Relaxed structures: Fm-3m Co2MnGa(100) on Fm-3m Cu(100)

2 cells of Co2MnGa(100) on 5 of Cu(100), with [010] along [01-3]; the film is strained by −0.3% and −0.3% in the plane and +0.3% along its normal. The learned potential PET-MAD placed the film on the substrate, for up to three pairs of terminations. DFT then relaxed up to 6 Å on each side of the interface, with the rest of the substrate held and the rest of the film rigid, and the same atoms of each slab alone.

The interface (20 Co, 35 Cu, 10 Ga and 10 Mn atoms), relaxed in r2SCAN+rVV10:
75
Lattice="2.5239 5.0479 0 -5.0479 2.5239 0 0 0 38.4" pbc="T T F"
Cu -2.524 2.523 6.522
Cu 0 2.523 6.522
Cu -2.524 5.047 6.522
Cu 0 5.047 6.522
Cu -2.524 7.57 6.522
Cu -1.263 1.261 8.24
Cu -3.787 3.784 8.24
Cu -1.263 3.784 8.24
Cu 1.261 3.784 8.24
Cu -1.263 6.308 8.24
Cu 0.001 0.001 10.018
Cu -2.523 2.525 10.018
Cu 0.001 2.525 10.018
Cu -2.523 5.049 10.018
Cu 0.001 5.049 10.018
Cu -1.262 1.262 11.772
Cu -3.786 3.786 11.772
Cu -1.262 3.786 11.772
Cu 1.262 3.786 11.772
Cu -1.262 6.31 11.772
Cu -0.005 0.014 13.534
Cu -2.538 2.519 13.535
Cu 0.015 2.528 13.534
Cu -2.52 5.032 13.536
Cu 0 5.048 13.576
Cu -1.215 1.307 15.295
Cu -1.305 3.739 15.294
Cu 1.307 3.74 15.295
Cu -1.31 6.354 15.294
Cu -3.787 3.784 15.387
Cu -0.001 5.05 16.78
Cu -2.57 2.433 17.151
Cu 0.052 2.615 17.162
Cu -2.434 4.994 17.153
Cu 2.432 5.092 17.16
Mn -3.785 3.765 19.101
Ga -1.264 2.496 19.234
Mn -0.003 5.02 19.155
Ga -2.525 6.288 19.234
Co -0.625 0.596 20.595
Co -3.146 1.875 20.595
Co 0.619 3.123 20.595
Co -1.902 4.403 20.595
Mn -1.263 2.499 22.029
Ga -3.788 3.761 22.03
Ga -0.001 5.023 22.035
Mn -2.525 6.285 22.029
Co -0.631 0.607 23.445
Co -3.158 1.869 23.445
Co 0.631 3.128 23.445
Co -1.896 4.39 23.445
Ga -1.264 2.498 24.868
Mn -3.787 3.76 24.868
Mn -0.002 5.022 24.868
Ga -2.526 6.284 24.868
Co -0.633 0.606 26.287
Co -3.156 1.867 26.287
Co 0.629 3.13 26.287
Co -1.895 4.391 26.287
Mn -1.264 2.498 27.707
Ga -3.787 3.76 27.707
Ga -0.002 5.022 27.707
Mn -2.526 6.284 27.707
Co -0.633 0.606 29.126
Co -3.156 1.867 29.126
Co 0.629 3.13 29.126
Co -1.895 4.391 29.126
Ga -1.264 2.498 30.545
Mn -3.787 3.76 30.545
Mn -0.002 5.022 30.545
Ga -2.526 6.284 30.545
Co -0.633 0.606 31.965
Co -3.156 1.867 31.965
Co 0.629 3.13 31.965
Co -1.895 4.391 31.965

The strained slab of Fm-3m Co2MnGa(100) alone (20 Co, 10 Ga and 10 Mn atoms), relaxed in r2SCAN+rVV10:
40
Lattice="2.5239 5.0479 0 -5.0479 2.5239 0 0 0 25.92" pbc="T T F"
Mn -3.788 3.757 6.525
Mn -0.002 5.019 6.525
Ga -1.264 2.495 6.643
Ga -2.526 6.281 6.643
Co -0.633 0.602 7.954
Co -3.157 1.864 7.953
Co 0.629 3.126 7.953
Co -1.895 4.388 7.954
Mn -1.264 2.495 9.419
Ga -3.788 3.757 9.406
Ga -0.002 5.019 9.406
Mn -2.526 6.281 9.419
Co -0.633 0.602 10.827
Co -3.157 1.864 10.827
Co 0.629 3.126 10.827
Co -1.895 4.388 10.827
Ga -1.264 2.495 12.25
Mn -3.788 3.757 12.25
Mn -0.002 5.019 12.25
Ga -2.526 6.281 12.25
Co -0.633 0.602 13.67
Co -3.157 1.864 13.67
Co 0.629 3.126 13.67
Co -1.895 4.388 13.67
Mn -1.264 2.495 15.089
Ga -3.788 3.757 15.089
Ga -0.002 5.019 15.089
Mn -2.526 6.281 15.089
Co -0.633 0.602 16.509
Co -3.157 1.864 16.509
Co 0.629 3.126 16.509
Co -1.895 4.388 16.509
Ga -1.264 2.495 17.928
Mn -3.788 3.757 17.928
Mn -0.002 5.019 17.928
Ga -2.526 6.281 17.928
Co -0.633 0.602 19.348
Co -3.157 1.864 19.348
Co 0.629 3.126 19.348
Co -1.895 4.388 19.348

The interface (20 Co, 35 Cu, 10 Ga and 10 Mn atoms), relaxed in r2SCAN+rVV10:
75
Lattice="2.5239 5.0479 0 -5.0479 2.5239 0 0 0 38.4" pbc="T T F"
Cu -2.524 2.523 6.561
Cu 0 2.523 6.561
Cu -2.524 5.047 6.561
Cu 0 5.047 6.561
Cu -2.524 7.57 6.561
Cu -1.263 1.261 8.279
Cu -3.787 3.784 8.279
Cu -1.263 3.784 8.279
Cu 1.261 3.784 8.279
Cu -1.263 6.308 8.279
Cu 0.001 0.001 10.057
Cu -2.523 2.525 10.057
Cu 0.001 2.525 10.057
Cu -2.523 5.049 10.057
Cu 0.001 5.049 10.057
Cu -1.262 1.262 11.811
Cu -3.786 3.786 11.811
Cu -1.262 3.786 11.811
Cu 1.262 3.786 11.811
Cu -1.262 6.31 11.811
Cu -2.525 2.528 13.602
Cu -0.008 2.525 13.603
Cu 2.522 5.048 13.602
Cu -2.529 5.055 13.602
Cu -0.006 5.051 13.576
Cu -1.28 1.241 15.378
Cu -3.79 3.79 15.376
Cu -1.263 3.819 15.379
Cu 1.228 3.801 15.375
Cu -1.245 6.31 15.384
Cu -0.067 2.45 17.134
Cu -2.469 2.619 17.149
Cu -2.625 5.123 17.146
Cu -2.456 7.526 17.142
Cu -0.012 5.053 17.229
Co -0.966 0.952 18.995
Co 0.924 3.48 18.998
Co -1.589 4.131 19.003
Co -0.952 6.633 18.999
Mn -3.808 3.801 20.555
Ga -1.286 2.535 20.76
Mn -0.017 5.062 20.761
Ga -2.542 6.326 20.76
Co -0.636 0.672 22.121
Co -3.201 1.917 22.12
Co 0.638 3.155 22.119
Co -1.923 4.405 22.118
Ga -0.02 5.062 23.545
Mn -1.281 2.538 23.55
Ga -3.804 3.8 23.559
Mn -2.544 6.324 23.55
Co -0.651 0.645 24.972
Co -3.175 1.907 24.972
Co 0.611 3.169 24.972
Co -1.913 4.431 24.972
Ga -1.282 2.538 26.392
Mn -3.805 3.8 26.392
Mn -0.02 5.062 26.392
Ga -2.543 6.324 26.392
Co -0.651 0.645 27.811
Co -3.175 1.907 27.811
Co 0.611 3.169 27.811
Co -1.913 4.431 27.811
Mn -1.282 2.538 29.231
Ga -3.805 3.8 29.231
Ga -0.02 5.062 29.231
Mn -2.543 6.324 29.231
Co -0.651 0.645 30.65
Co -3.175 1.907 30.65
Co 0.611 3.169 30.65
Co -1.913 4.431 30.65
Ga -1.282 2.538 32.069
Mn -3.805 3.8 32.069
Mn -0.02 5.062 32.069
Ga -2.543 6.324 32.069

The strained slab of Fm-3m Co2MnGa(100) alone (20 Co, 10 Ga and 10 Mn atoms), relaxed in r2SCAN+rVV10:
40
Lattice="2.5239 5.0479 0 -5.0479 2.5239 0 0 0 25.92" pbc="T T F"
Co -0.781 0.74 6.417
Co -3.304 2.002 6.417
Co 0.481 3.264 6.417
Co -2.043 4.525 6.417
Ga -1.411 2.632 7.965
Mn -3.935 3.894 7.994
Mn -0.149 5.156 7.994
Ga -2.673 6.418 7.965
Co -0.78 0.739 9.417
Co -3.304 2.001 9.417
Co 0.481 3.264 9.417
Co -2.042 4.525 9.417
Mn -1.411 2.632 10.817
Ga -3.935 3.894 10.836
Ga -0.149 5.156 10.836
Mn -2.673 6.418 10.817
Co -0.78 0.739 12.25
Co -3.304 2.001 12.25
Co 0.481 3.264 12.25
Co -2.042 4.525 12.25
Ga -1.411 2.632 13.67
Mn -3.935 3.894 13.67
Mn -0.149 5.156 13.67
Ga -2.673 6.418 13.67
Co -0.78 0.739 15.089
Co -3.304 2.001 15.089
Co 0.481 3.264 15.089
Co -2.042 4.525 15.089
Mn -1.411 2.632 16.509
Ga -3.935 3.894 16.509
Ga -0.149 5.156 16.509
Mn -2.673 6.418 16.509
Co -0.78 0.739 17.928
Co -3.304 2.001 17.928
Co 0.481 3.264 17.928
Co -2.042 4.525 17.928
Ga -1.411 2.632 19.348
Mn -3.935 3.894 19.348
Mn -0.149 5.156 19.348
Ga -2.673 6.418 19.348
